Relaxed structures: GaAs0.4375P0.5625/In0.125Al0.0625Ga0.8125As on GaAs(001)

Each layer is strained to the substrate's lattice, and an alloy is one quasirandom cell.

A superlattice of the two layers (Al2As33Ga43In3P15), relaxed in r2SCAN:
96
Lattice="7.9917 0 0 0 7.9917 0 0 0 33.5279" pbc="T T T"
Ga 7.951 0.006 0.667
Ga 0.004 3.992 0.711
Ga 3.992 4.002 0.742
Ga 4.037 7.986 0.657
P 5.997 4.002 2.029
As 2.004 7.988 2.037
P 5.988 7.986 2.013
P 1.996 3.999 2.058
Ga 5.957 1.998 3.326
Ga 2.04 2.038 3.398
Ga 1.998 5.952 3.423
Ga 5.993 5.993 3.354
P 4.024 2.004 4.711
As 7.969 2.001 4.731
P 4.02 5.986 4.706
P 7.966 5.988 4.71
Ga 4.051 3.999 6.036
Ga 4.045 7.987 6.022
Ga 7.935 4.05 6.083
Ga 7.941 7.935 6.073
As 2.011 4.012 7.421
P 5.979 4.01 7.423
As 2.01 7.974 7.413
P 5.979 7.975 7.415
Ga 5.991 1.999 8.718
Ga 1.997 1.992 8.803
Ga 5.944 5.99 8.763
Ga 2.05 5.998 8.851
As 4.02 1.993 10.168
As 7.965 2 10.18
P 4.023 5.995 10.165
As 7.967 5.99 10.178
Ga 4.011 4.048 11.524
Ga 4.051 7.936 11.534
Ga 7.978 3.998 11.605
Ga 7.931 7.988 11.588
P 2.036 4.012 12.866
P 5.955 4.008 12.893
As 2.014 7.974 12.911
P 5.972 7.973 12.938
Ga 5.918 2.017 14.211
Ga 2.073 2.061 14.221
Ga 2.016 5.927 14.277
Ga 5.97 5.966 14.261
As -0.001 2.099 15.517
P 7.986 5.889 15.54
P 3.996 2.008 15.625
P 3.997 5.982 15.632
Ga 3.999 3.996 16.969
Ga 7.984 4.033 16.988
In 0.011 7.957 16.975
Ga 3.991 7.991 16.954
As 2 4.001 18.408
As 5.986 3.993 18.407
As 2.099 0.003 18.491
As 5.9 0.008 18.465
Ga 5.969 5.984 19.826
Al 2.011 2.018 19.861
Ga 5.977 2.011 19.862
Ga 2.022 5.98 19.863
As 7.968 5.997 21.235
As 3.994 2.01 21.298
As 7.99 1.998 21.273
As 4.019 5.983 21.275
Ga 4.016 4.01 22.692
Ga 7.966 4.015 22.682
Ga 4.016 7.978 22.695
Ga 7.969 7.975 22.686
As 2.005 4.082 24.045
As 5.98 3.997 24.137
As 1.997 7.903 24.066
As 5.994 0.003 24.157
In 2.02 2.008 25.578
Ga 5.976 2.014 25.581
Ga 2.018 5.979 25.56
Ga 5.981 5.983 25.571
As 0.006 5.911 26.948
As 7.9 2.088 27.045
As 3.999 5.997 27.033
As 4.09 1.991 27.132
Ga 4.011 4.019 28.499
Ga 7.977 4.024 28.492
Ga 4.024 7.966 28.521
In 7.978 7.969 28.515
As 1.996 3.999 29.913
As 5.996 4.024 29.936
As 2.096 0.002 30.012
As 5.909 7.974 30.056
Al 2.017 2.022 31.379
Ga 5.976 2.038 31.384
Ga 2.012 5.975 31.38
Ga 5.982 5.961 31.42
As 0 2.012 32.783
As 3.996 2.033 32.82
As 0.007 5.982 32.802
As 3.99 5.96 32.82
